Relaxed structures: R-3m Bi4Se3(0001) on R-3c CaCO3(0001)

8 cells of Bi4Se3(0001) on 6 of CaCO3(0001), with [1-210] along [1-100]; the film is strained by +1.4% and +1.4% in the plane and −2.4% along its normal. The learned potential PET-MAD placed the film on the substrate, for up to three pairs of terminations. DFT then relaxed up to 6 Å on each side of the interface, with the rest of the substrate held and the rest of the film rigid, and the same atoms of each slab alone.

The interface (32 Bi, 42 C, 42 Ca, 126 O and 24 Se atoms), relaxed in r2SCAN+rVV10:
266
Lattice="-7.5096 -4.3357 0 7.5096 -13.0071 0 0 0 44.8" pbc="T T F"
Ca 4.998 -14.347 6.559
O 1.529 -12.037 6.598
Ca 2.495 -10.011 6.559
O -0.975 -7.701 6.598
Ca -0.009 -5.676 6.559
O -3.478 -3.366 6.598
O 2.625 -14.718 6.919
O 0.121 -10.382 6.919
O -2.382 -6.046 6.919
C 0.367 -11.639 7.044
C -2.137 -7.304 7.044
C -4.64 -2.968 7.044
O 6.223 -11.981 7.074
O 4.71 -10.31 7.135
O 3.72 -7.646 7.074
O 2.207 -5.974 7.135
O 1.216 -3.31 7.074
O -0.296 -1.639 7.135
O 4.046 -12.415 7.187
C 5.025 -11.561 7.153
O 1.543 -8.08 7.187
C 2.522 -7.225 7.153
O -0.96 -3.744 7.187
C 0.019 -2.89 7.153
O -0.376 -12.454 7.656
O -2.88 -8.118 7.656
O -5.383 -3.783 7.656
Ca 2.249 -13.145 8.518
Ca -0.254 -8.81 8.518
Ca -2.757 -4.474 8.518
Ca -2.353 -12.939 8.59
Ca -4.856 -8.603 8.59
Ca -7.359 -4.267 8.59
O 3.72 -14.531 9.801
O 1.217 -10.196 9.801
O -1.286 -5.86 9.801
O 5.641 -13.389 9.923
O 3.152 -11.287 9.872
C 2.508 -10.171 9.871
O 3.138 -9.053 9.923
O 0.649 -6.951 9.872
C 0.004 -5.836 9.871
O 0.634 -4.717 9.923
O -1.854 -2.615 9.872
C -2.499 -1.5 9.871
O -1.293 -14.46 10.024
O -3.797 -10.125 10.024
O -6.3 -5.789 10.024
O 0.606 -15.602 10.096
C -0.015 -14.479 10.107
O -1.897 -11.267 10.096
C -2.518 -10.143 10.107
O -4.4 -6.931 10.096
C -5.022 -5.808 10.107
O 0.66 -13.395 10.194
O -1.843 -9.059 10.194
O -4.346 -4.724 10.194
Ca 0 -11.562 11.383
Ca 5.006 -11.562 11.383
Ca -2.503 -7.226 11.383
Ca 2.503 -7.226 11.383
Ca -5.006 -2.89 11.383
Ca 0 -2.89 11.383
O 1.858 -14.125 12.781
O -1.212 -13.007 12.781
C 2.503 -13.007 12.781
O 3.794 -13.007 12.781
O 1.858 -11.889 12.781
O 6.864 -11.889 12.781
O -0.645 -9.789 12.781
O 4.361 -9.789 12.781
O -3.716 -8.671 12.781
C 0 -8.671 12.781
O 1.291 -8.671 12.781
C 5.006 -8.671 12.781
O -0.645 -7.553 12.781
O 4.361 -7.554 12.781
O -3.149 -5.454 12.781
O 1.858 -5.454 12.781
O -6.219 -4.336 12.781
C -2.503 -4.336 12.781
O -1.212 -4.336 12.781
C 2.503 -4.336 12.781
O -3.149 -3.218 12.781
O 1.858 -3.218 12.781
O -0.645 -1.118 12.781
C 0 0 12.781
Ca 0 -14.452 14.179
Ca -2.503 -10.117 14.179
Ca 2.503 -10.117 14.179
Ca -5.006 -5.781 14.179
Ca 0 -5.781 14.179
Ca -2.503 -1.445 14.179
O 1.212 -15.897 15.578
O 3.149 -14.78 15.578
O 0.645 -12.68 15.578
O 5.652 -12.68 15.578
O -1.291 -11.562 15.578
C 0 -11.562 15.578
O 3.716 -11.562 15.578
C 5.006 -11.562 15.578
O 0.645 -10.444 15.578
O 5.652 -10.444 15.578
O -1.858 -8.344 15.578
O 3.149 -8.344 15.578
O -3.794 -7.226 15.578
C -2.503 -7.226 15.578
O 1.212 -7.226 15.578
C 2.503 -7.226 15.578
O -1.858 -6.108 15.578
O 3.149 -6.108 15.578
O -4.361 -4.008 15.578
O 0.645 -4.008 15.578
C -5.006 -2.89 15.578
O -1.291 -2.89 15.578
C 0 -2.89 15.578
O 0.645 -1.773 15.578
Ca 2.503 -13.007 16.977
Ca 0 -8.671 16.977
Ca 5.006 -8.671 16.977
Ca -2.503 -4.336 16.977
Ca 2.503 -4.336 16.977
Ca 0 0 16.977
O -0.645 -15.57 18.375
C 0 -14.452 18.375
O 1.291 -14.452 18.375
O -0.645 -13.334 18.375
O 4.361 -13.334 18.375
O -3.149 -11.234 18.375
O 1.858 -11.234 18.375
C -2.503 -10.117 18.375
O -1.212 -10.117 18.375
C 2.503 -10.117 18.375
O 3.794 -10.117 18.375
O -3.149 -8.999 18.375
O 1.858 -8.999 18.375
O -5.652 -6.899 18.375
O -0.645 -6.899 18.375
C -5.006 -5.781 18.375
O -3.716 -5.781 18.375
C 0 -5.781 18.375
O 1.291 -5.781 18.375
O -5.652 -4.663 18.375
O -0.645 -4.663 18.375
O -3.149 -2.563 18.375
C -2.503 -1.445 18.375
O -1.212 -1.445 18.375
Ca 2.458 -7.229 19.728
Ca 0.044 -11.589 19.794
Ca 4.939 -11.565 19.774
Ca -2.462 -7.229 19.834
Ca -4.903 -2.858 19.824
Ca -0.046 -2.892 19.754
O 0.416 -7.66 20.851
O 1.318 -13.218 20.992
O 5.521 -9.778 21.109
C -0.139 -8.797 21.096
O -3.738 -4.522 21.123
O 3.386 -14.031 21.19
C 2.576 -13.026 21.155
C -2.482 -12.935 21.168
O -1.734 -11.905 21.222
O 0.604 -9.847 21.235
O -1.413 -8.883 21.188
O 3.742 -8.447 21.21
O -4.303 -7.681 21.206
O -1.707 -5.453 21.184
C -2.457 -4.411 21.154
C 2.394 -4.326 21.245
O 1.127 -4.137 21.227
O -1.925 -3.231 21.157
C 0.049 -17.277 21.284
O 0.947 -16.376 21.278
O 6.317 -12.596 21.288
O 3.05 -11.826 21.287
O 2.81 -5.551 21.351
O 0.352 -1.185 21.352
Ca -0.08 -14.545 22.448
Ca 2.525 -9.85 22.547
Ca 0.312 -5.991 22.454
Ca -5.089 -5.877 22.616
Ca -2.113 -1.345 22.554
Ca -2.792 -10.297 22.675
O 1.588 -7.882 23.441
O 0.304 -12.647 23.662
O -1.131 -7.156 23.746
O 1.694 -14.986 23.834
O -3.152 -6.247 23.844
O -0.979 -10.815 23.949
C -2.414 -7.303 23.869
C 2.688 -15.77 23.953
O 4.862 -12.716 24.021
C 0.136 -11.431 23.954
O -2.883 -8.465 24.048
O -4.902 -4.035 23.977
O 1.3 -2.921 23.972
C 4.96 -11.421 24.058
O 3.826 -10.79 24.127
O 6.064 -10.833 24.062
C 0.113 -3.31 24.061
O -0.9 -2.498 24.066
O -3.645 -2.225 24.111
O -0.197 -4.575 24.173
O 1.198 -10.76 24.336
O 3.417 -6.927 24.323
Ca 2.598 -12.858 24.421
C 2.278 -7.423 24.487
Ca -2.471 -4.194 24.608
Ca -0.111 -8.818 24.857
O 1.695 -7.533 25.629
Bi 2.707 -5.314 27.219
Bi -1.083 -11.85 27.327
Bi 6.462 -11.789 27.312
Bi 2.777 -9.669 27.362
Bi -4.808 -5.371 27.385
Bi -1.013 -3.118 27.522
Bi 2.721 -13.986 27.575
Bi -1.17 -7.374 27.594
Bi 0.219 -9.675 29.012
Bi 3.932 -7.427 29.016
Bi 0.129 -13.974 29.1
Bi 4.032 -11.776 29.145
Bi 0.331 -5.28 29.124
Bi 0.21 -0.869 29.09
Bi -3.696 -7.543 29.169
Bi -3.557 -3.226 29.155
Se 1.428 -16.111 31.611
Se 5.192 -13.956 31.605
Se 1.431 -11.778 31.604
Se -2.316 -9.615 31.614
Se 5.185 -9.606 31.62
Se 1.435 -7.455 31.608
Se -2.32 -5.28 31.608
Se 1.42 -3.098 31.624
Bi 2.681 -13.947 33.094
Bi -1.074 -11.779 33.094
Bi 6.436 -11.779 33.094
Bi 2.681 -9.611 33.094
Bi -1.074 -7.443 33.094
Bi -4.829 -5.276 33.094
Bi 2.681 -5.276 33.094
Bi -1.074 -3.108 33.094
Se 0.181 -13.946 34.884
Se 3.936 -11.778 34.884
Se 0.181 -9.61 34.884
Se -3.574 -7.443 34.884
Se 3.936 -7.443 34.884
Se 0.181 -5.275 34.884
Se -3.574 -3.107 34.884
Se 0.181 -0.939 34.884
Bi 1.433 -16.114 36.749
Bi 5.188 -13.946 36.749
Bi 1.433 -11.779 36.749
Bi -2.322 -9.611 36.749
Bi 5.188 -9.611 36.749
Bi 1.433 -7.443 36.749
Bi -2.322 -5.275 36.749
Bi 1.433 -3.107 36.749
Se 2.685 -13.948 38.174
Se -1.07 -11.78 38.174
Se 6.439 -11.78 38.174
Se 2.685 -9.613 38.174
Se -1.07 -7.445 38.174
Se -4.825 -5.277 38.174
Se 2.685 -5.277 38.174
Se -1.07 -3.109 38.174

The strained slab of R-3m Bi4Se3(0001) alone (32 Bi and 24 Se atoms), relaxed in r2SCAN+rVV10:
56
Lattice="-7.5096 -4.3357 0 7.5096 -13.0071 0 0 0 24" pbc="T T F"
Bi 2.681 -13.987 6.63
Bi -1.074 -11.82 6.63
Bi 6.436 -11.82 6.63
Bi 2.681 -9.651 6.63
Bi -1.075 -7.484 6.63
Bi -4.829 -5.316 6.63
Bi 2.68 -5.316 6.63
Bi -1.074 -3.148 6.631
Bi 0.177 -13.986 8.317
Bi 3.931 -11.817 8.317
Bi 0.177 -9.65 8.317
Bi -3.579 -7.482 8.317
Bi 3.932 -7.482 8.317
Bi 0.176 -5.315 8.317
Bi -3.578 -3.146 8.318
Bi 0.177 -0.979 8.317
Se 1.419 -16.141 10.823
Se 5.175 -13.973 10.823
Se 1.42 -11.805 10.823
Se -2.336 -9.637 10.823
Se 5.174 -9.637 10.823
Se 1.42 -7.47 10.823
Se -2.335 -5.302 10.823
Se 1.42 -3.134 10.823
Bi 2.67 -13.974 12.308
Bi -1.085 -11.806 12.308
Bi 6.425 -11.806 12.308
Bi 2.67 -9.638 12.308
Bi -1.085 -7.47 12.308
Bi -4.84 -5.302 12.308
Bi 2.67 -5.302 12.308
Bi -1.085 -3.134 12.308
Se 0.17 -13.973 14.098
Se 3.925 -11.805 14.098
Se 0.17 -9.637 14.098
Se -3.585 -7.469 14.098
Se 3.925 -7.469 14.098
Se 0.17 -5.301 14.098
Se -3.585 -3.134 14.098
Se 0.17 -0.966 14.098
Bi 1.421 -16.141 15.963
Bi 5.176 -13.973 15.963
Bi 1.421 -11.805 15.963
Bi -2.333 -9.637 15.963
Bi 5.176 -9.637 15.963
Bi 1.421 -7.47 15.963
Bi -2.333 -5.302 15.963
Bi 1.421 -3.134 15.963
Se 2.673 -13.975 17.388
Se -1.081 -11.807 17.388
Se 6.428 -11.807 17.388
Se 2.673 -9.639 17.388
Se -1.081 -7.471 17.388
Se -4.836 -5.304 17.388
Se 2.673 -5.304 17.388
Se -1.081 -3.136 17.388

The interface (32 Bi, 42 C, 42 Ca, 126 O and 24 Se atoms), relaxed in r2SCAN+rVV10:
266
Lattice="-7.5096 -4.3357 0 7.5096 -13.0071 0 0 0 44.8" pbc="T T F"
Ca 4.998 -14.347 6.633
Ca 2.495 -10.011 6.633
Ca -0.009 -5.676 6.633
O 1.529 -12.037 6.672
O -0.975 -7.701 6.672
O -3.478 -3.366 6.672
O 2.625 -14.718 6.993
O 0.121 -10.382 6.993
O -2.382 -6.046 6.993
O 6.223 -11.981 7.148
C 0.367 -11.639 7.118
O 3.72 -7.646 7.148
C -2.137 -7.304 7.118
O 1.216 -3.31 7.148
C -4.64 -2.968 7.118
C 5.025 -11.561 7.227
O 4.71 -10.31 7.21
C 2.522 -7.225 7.227
O 2.207 -5.974 7.21
C 0.019 -2.89 7.227
O -0.296 -1.639 7.21
O 4.046 -12.415 7.262
O 1.543 -8.08 7.262
O -0.96 -3.744 7.262
O -0.376 -12.454 7.73
O -2.88 -8.118 7.73
O -5.383 -3.783 7.73
Ca 2.249 -13.145 8.592
Ca -0.254 -8.81 8.592
Ca -2.757 -4.474 8.592
Ca -2.353 -12.939 8.664
Ca -4.856 -8.603 8.664
Ca -7.359 -4.267 8.664
O 3.72 -14.531 9.875
O 3.152 -11.287 9.946
O 1.217 -10.196 9.875
C 2.508 -10.171 9.946
O 0.649 -6.951 9.946
O -1.286 -5.86 9.875
C 0.004 -5.836 9.946
O -1.854 -2.615 9.946
C -2.499 -1.5 9.946
O 5.641 -13.389 9.998
O 3.138 -9.053 9.998
O 0.634 -4.717 9.998
O -1.293 -14.46 10.098
O -3.797 -10.125 10.098
O -6.3 -5.789 10.098
O 0.606 -15.602 10.171
C -0.015 -14.479 10.181
O -1.897 -11.267 10.171
C -2.518 -10.143 10.181
O -4.4 -6.931 10.171
C -5.022 -5.808 10.181
O 0.66 -13.395 10.268
O -1.843 -9.059 10.268
O -4.346 -4.724 10.268
Ca 0 -11.562 11.457
Ca 5.006 -11.562 11.457
Ca -2.503 -7.226 11.457
Ca 2.503 -7.226 11.457
Ca -5.006 -2.89 11.457
Ca 0 -2.89 11.457
O 1.858 -14.125 12.855
O -1.212 -13.007 12.855
C 2.503 -13.007 12.855
O 3.794 -13.007 12.855
O 1.858 -11.889 12.855
O 6.864 -11.889 12.855
O -0.645 -9.789 12.855
O 4.361 -9.789 12.855
O -3.716 -8.671 12.855
C 0 -8.671 12.855
O 1.291 -8.671 12.855
C 5.006 -8.671 12.855
O -0.645 -7.553 12.855
O 4.361 -7.554 12.855
O -3.149 -5.454 12.855
O 1.858 -5.454 12.855
O -6.219 -4.336 12.855
C -2.503 -4.336 12.855
O -1.212 -4.336 12.855
C 2.503 -4.336 12.855
O -3.149 -3.218 12.855
O 1.858 -3.218 12.855
O -0.645 -1.118 12.855
C 0 0 12.855
Ca 0 -14.452 14.254
Ca -2.503 -10.117 14.254
Ca 2.503 -10.117 14.254
Ca -5.006 -5.781 14.254
Ca 0 -5.781 14.254
Ca -2.503 -1.445 14.254
O 1.212 -15.897 15.652
O 3.149 -14.78 15.652
O 0.645 -12.68 15.652
O 5.652 -12.68 15.652
O -1.291 -11.562 15.652
C 0 -11.562 15.652
O 3.716 -11.562 15.652
C 5.006 -11.562 15.652
O 0.645 -10.444 15.652
O 5.652 -10.444 15.652
O -1.858 -8.344 15.652
O 3.149 -8.344 15.652
O -3.794 -7.226 15.652
C -2.503 -7.226 15.652
O 1.212 -7.226 15.652
C 2.503 -7.226 15.652
O -1.858 -6.108 15.652
O 3.149 -6.108 15.652
O -4.361 -4.008 15.652
O 0.645 -4.008 15.652
C -5.006 -2.89 15.652
O -1.291 -2.89 15.652
C 0 -2.89 15.652
O 0.645 -1.773 15.652
Ca 2.503 -13.007 17.051
Ca 0 -8.671 17.051
Ca 5.006 -8.671 17.051
Ca -2.503 -4.336 17.051
Ca 2.503 -4.336 17.051
Ca 0 0 17.051
O -0.645 -15.57 18.449
C 0 -14.452 18.449
O 1.291 -14.452 18.449
O -0.645 -13.334 18.449
O 4.361 -13.334 18.449
O -3.149 -11.234 18.449
O 1.858 -11.234 18.449
C -2.503 -10.117 18.449
O -1.212 -10.117 18.449
C 2.503 -10.117 18.449
O 3.794 -10.117 18.449
O -3.149 -8.999 18.449
O 1.858 -8.999 18.449
O -5.652 -6.899 18.449
O -0.645 -6.899 18.449
C -5.006 -5.781 18.449
O -3.716 -5.781 18.449
C 0 -5.781 18.449
O 1.291 -5.781 18.449
O -5.652 -4.663 18.449
O -0.645 -4.663 18.449
O -3.149 -2.563 18.449
C -2.503 -1.445 18.449
O -1.212 -1.445 18.449
Ca 2.484 -7.249 19.752
Ca -0.038 -2.889 19.83
Ca 0.018 -11.574 19.901
Ca 4.94 -11.548 19.88
Ca -2.44 -7.195 19.918
Ca -4.949 -2.883 19.863
O 3.722 -8.71 21.042
O 2.988 -5.434 21.047
O 0.678 -16.233 21.143
C -2.503 -12.985 21.144
O 0.576 -7.582 21.103
C -0.023 -17.3 21.202
O -1.83 -14.078 21.201
O 3.251 -14.051 21.199
O -1.911 -11.85 21.193
C -5.012 -8.599 21.225
O -3.766 -4.495 21.213
O -1.932 -3.227 21.194
O 0.538 -1.115 21.219
O 1.256 -13.044 21.291
C 2.539 -12.99 21.341
O 6.204 -12.881 21.268
C -0.025 -8.71 21.285
O -4.243 -7.58 21.31
C -2.489 -4.386 21.289
O 0.661 -9.797 21.376
O -1.307 -8.737 21.397
O 1.223 -4.113 21.363
O -1.752 -5.436 21.469
O 3.136 -11.857 21.556
Ca -0.062 -14.589 22.646
Ca -2.849 -10.213 22.631
Ca -2.367 -1.424 22.649
Ca -5.184 -5.847 22.658
Ca 0.372 -5.85 22.68
Ca 2.64 -9.806 22.762
O 3.665 -7.85 23.707
O 2.508 -5.95 23.71
O 1.958 -14.728 23.822
O 1.444 -7.9 23.84
C 2.567 -7.216 23.786
O -5.686 -3.934 23.805
C -4.992 -2.891 23.85
O -3.694 -2.932 23.919
O 0.033 -12.717 24.036
O 6.003 -11.27 23.998
O -1.159 -10.817 24.034
O -0.937 -2.485 24.038
C -0.068 -11.462 24.12
O -2.619 -8.415 24.131
C -2.467 -7.155 24.1
O -3.413 -6.308 24.058
C 4.854 -11.701 24.227
O -1.246 -6.686 24.194
O 4.603 -12.98 24.327
C 0.18 -3.097 24.283
O 3.826 -10.918 24.395
O 1.018 -10.762 24.38
O 0.079 -4.388 24.447
O 1.274 -2.507 24.389
Ca 2.356 -12.697 24.626
Ca -2.165 -4.424 24.581
Ca -0.357 -8.794 24.714
Se 6.295 -11.932 27.194
Se -4.915 -5.366 27.188
Se 2.586 -5.439 27.172
Se -1.185 -11.878 27.261
Se 2.517 -9.711 27.25
Se -1.288 -3.238 27.334
Se 2.518 -14 27.354
Se -1.183 -7.598 27.398
Bi 1.378 -3.303 28.594
Bi 1.24 -16.311 28.654
Bi 5.057 -13.998 28.698
Bi -2.484 -9.779 28.711
Bi 5.071 -9.754 28.653
Bi 1.353 -7.554 28.731
Bi 1.255 -11.833 28.764
Bi -2.553 -5.309 28.798
Se 0.064 -1.041 30.523
Se 0.016 -14.072 30.56
Se 3.821 -11.867 30.57
Se 0.034 -9.702 30.608
Se -3.784 -7.58 30.557
Se 3.817 -7.591 30.583
Se 0.081 -5.341 30.567
Se -3.729 -3.242 30.568
Bi 2.545 -14.067 32.384
Bi -1.21 -11.899 32.384
Bi 6.3 -11.899 32.384
Bi 2.545 -9.731 32.384
Bi -1.21 -7.563 32.384
Bi -4.965 -5.396 32.384
Bi 2.545 -5.396 32.384
Bi -1.21 -3.228 32.384
Se 1.295 -16.233 33.852
Se 5.05 -14.066 33.852
Se 1.295 -11.898 33.852
Se -2.46 -9.73 33.852
Se 5.05 -9.73 33.852
Se 1.295 -7.562 33.852
Se -2.46 -5.394 33.852
Se 1.295 -3.226 33.852
Bi 0.049 -14.067 36.358
Bi 3.803 -11.899 36.358
Bi 0.048 -9.731 36.358
Bi -3.706 -7.563 36.358
Bi 3.803 -7.563 36.358
Bi 0.048 -5.395 36.358
Bi -3.706 -3.227 36.358
Bi 0.049 -1.06 36.358
Bi 2.552 -14.066 38.071
Bi -1.203 -11.898 38.071
Bi 6.307 -11.898 38.071
Bi 2.552 -9.73 38.071
Bi -1.203 -7.562 38.071
Bi -4.958 -5.395 38.071
Bi 2.552 -5.395 38.071
Bi -1.203 -3.227 38.071

The strained slab of R-3m Bi4Se3(0001) alone (32 Bi and 24 Se atoms), relaxed in r2SCAN+rVV10:
56
Lattice="-7.5096 -4.3357 0 7.5096 -13.0071 0 0 0 24" pbc="T T F"
Se 2.567 -14.04 6.616
Se -1.187 -11.872 6.616
Se 6.322 -11.872 6.616
Se 2.567 -9.704 6.616
Se -1.187 -7.537 6.616
Se -4.942 -5.369 6.616
Se 2.567 -5.369 6.616
Se -1.187 -3.201 6.616
Bi 1.315 -16.206 8.041
Bi 5.07 -14.038 8.041
Bi 1.315 -11.87 8.041
Bi -2.44 -9.703 8.041
Bi 5.07 -9.703 8.041
Bi 1.315 -7.535 8.041
Bi -2.44 -5.367 8.041
Bi 1.315 -3.199 8.041
Se 0.064 -14.038 9.907
Se 3.819 -11.871 9.907
Se 0.064 -9.703 9.907
Se -3.691 -7.535 9.907
Se 3.819 -7.535 9.907
Se 0.064 -5.367 9.907
Se -3.691 -3.199 9.907
Se 0.064 -1.031 9.907
Bi 2.564 -14.039 11.697
Bi -1.191 -11.871 11.697
Bi 6.319 -11.871 11.697
Bi 2.564 -9.703 11.697
Bi -1.191 -7.535 11.697
Bi -4.946 -5.367 11.697
Bi 2.564 -5.367 11.697
Bi -1.191 -3.199 11.697
Se 1.314 -16.205 13.165
Se 5.068 -14.037 13.165
Se 1.314 -11.869 13.165
Se -2.441 -9.702 13.165
Se 5.068 -9.702 13.165
Se 1.314 -7.534 13.165
Se -2.441 -5.366 13.165
Se 1.314 -3.198 13.165
Bi 0.067 -14.038 15.671
Bi 3.822 -11.871 15.671
Bi 0.067 -9.703 15.671
Bi -3.688 -7.535 15.671
Bi 3.822 -7.535 15.671
Bi 0.067 -5.367 15.671
Bi -3.688 -3.199 15.671
Bi 0.067 -1.031 15.671
Bi 2.571 -14.038 17.384
Bi -1.184 -11.87 17.384
Bi 6.325 -11.87 17.384
Bi 2.571 -9.702 17.384
Bi -1.184 -7.534 17.384
Bi -4.939 -5.366 17.384
Bi 2.571 -5.366 17.384
Bi -1.184 -3.198 17.384
